Relaxed point defects in Ba2Pa2O7 (Fd-3m)

Each is one defect in a periodic cell, named by the atoms that it adds and removes. Nearby atoms may have rearranged, and its site needn't be the most stable one. Unless it was free, the lattice is the bulk crystal's, which may come from another functional.

One interstitial He atom (Ba16HeO56Pa16), relaxed in r2SCAN with the lattice free:
89
Lattice="-0.0082 0.0082 -11.6075 11.6075 -0.0082 0.0082 11.6075 -11.6075 -11.5911" pbc="T T T"
O 16.635 -10.158 -21.735
O 13.038 -10.138 -21.725
O 21.079 -10.149 -21.725
Ba 14.5 -11.6 -20.278
Pa 20.321 -11.603 -20.272
Pa 17.407 -8.707 -20.29
O 18.867 -10.149 -19.514
O 21.777 -10.831 -18.816
O 15.971 -9.479 -18.83
O 13.723 -7.27 -18.824
O 18.167 -7.253 -18.841
O 13.11 -10.21 -18.13
He 11.451 -8.551 -17.542
Ba 8.682 -8.677 -17.417
Pa 14.527 -8.721 -17.373
Pa 5.799 -5.796 -17.395
O 15.971 -7.263 -16.614
O 7.26 -6.572 -15.952
O 9.472 -4.36 -15.952
O 13.038 -4.369 -15.956
O 10.863 -10.21 -15.884
O 15.302 -10.171 -15.923
O 18.876 -10.146 -15.948
O 13.11 -7.963 -15.884
O 5.027 -4.351 -15.944
O 10.17 -7.27 -15.271
Ba 20.323 -11.608 -14.486
Pa 11.621 -8.721 -14.466
Ba 17.416 -8.715 -14.48
Pa 8.713 -5.813 -14.499
Ba 14.5 -5.816 -14.494
Pa 5.804 -2.905 -14.491
Ba 11.607 -2.908 -14.488
O 13.071 -10.171 -13.691
O 7.258 -4.358 -13.737
O 15.97 -10.851 -13.024
O 10.163 -9.479 -13.023
O 7.94 -7.26 -13.047
O 12.379 -7.263 -13.023
O 15.949 -7.266 -13.044
O 10.16 -5.04 -13.047
O 4.353 -3.675 -13.041
O 2.135 -1.454 -13.04
O 6.575 -1.453 -13.041
O 18.866 -10.166 -12.35
O 13.058 -4.359 -12.359
Ba 14.513 -8.715 -11.578
Pa 20.311 -8.715 -11.578
Pa 11.606 -5.804 -11.587
Ba 17.399 -5.811 -11.595
Pa 2.904 -2.905 -11.59
Ba 8.703 -2.891 -11.603
Ba 0 0.002 -11.594
Pa 5.804 -0.004 -11.59
O 10.153 -7.253 -10.826
O 4.353 -1.453 -10.819
O 7.208 -4.308 -10.186
O 18.853 -7.938 -10.141
O 13.049 -6.58 -10.126
O 15.264 -4.367 -10.128
O 10.83 -4.345 -10.149
O 13.058 -2.136 -10.135
O 7.258 -0.757 -10.136
O 10.16 -1.447 -9.454
O 15.954 -7.269 -9.446
Ba 11.585 -8.685 -8.704
Ba 8.669 -5.769 -8.725
Pa 14.503 -5.822 -8.672
Ba 5.791 -2.891 -8.691
Pa 11.606 -2.908 -8.69
O 13.049 -4.368 -7.914
O 10.08 -7.18 -7.314
O 15.954 -5.048 -7.226
O 10.153 -3.668 -7.241
O 12.379 -1.471 -7.231
O 4.342 -1.442 -7.237
O 7.94 -1.447 -7.234
O 7.245 -4.345 -6.564
Ba 11.585 -5.791 -5.809
Pa 8.704 -2.908 -5.788
Ba 14.513 -2.916 -5.779
Ba 5.808 -0.006 -5.787
Pa 11.621 -0.028 -5.774
O 10.163 -1.471 -5.015
O 7.259 -2.136 -4.336
O 1.463 -0.795 -4.332
O 4.362 -1.462 -3.651
Pa 2.911 -0.011 -2.884
O 10.166 -1.45 -1.445
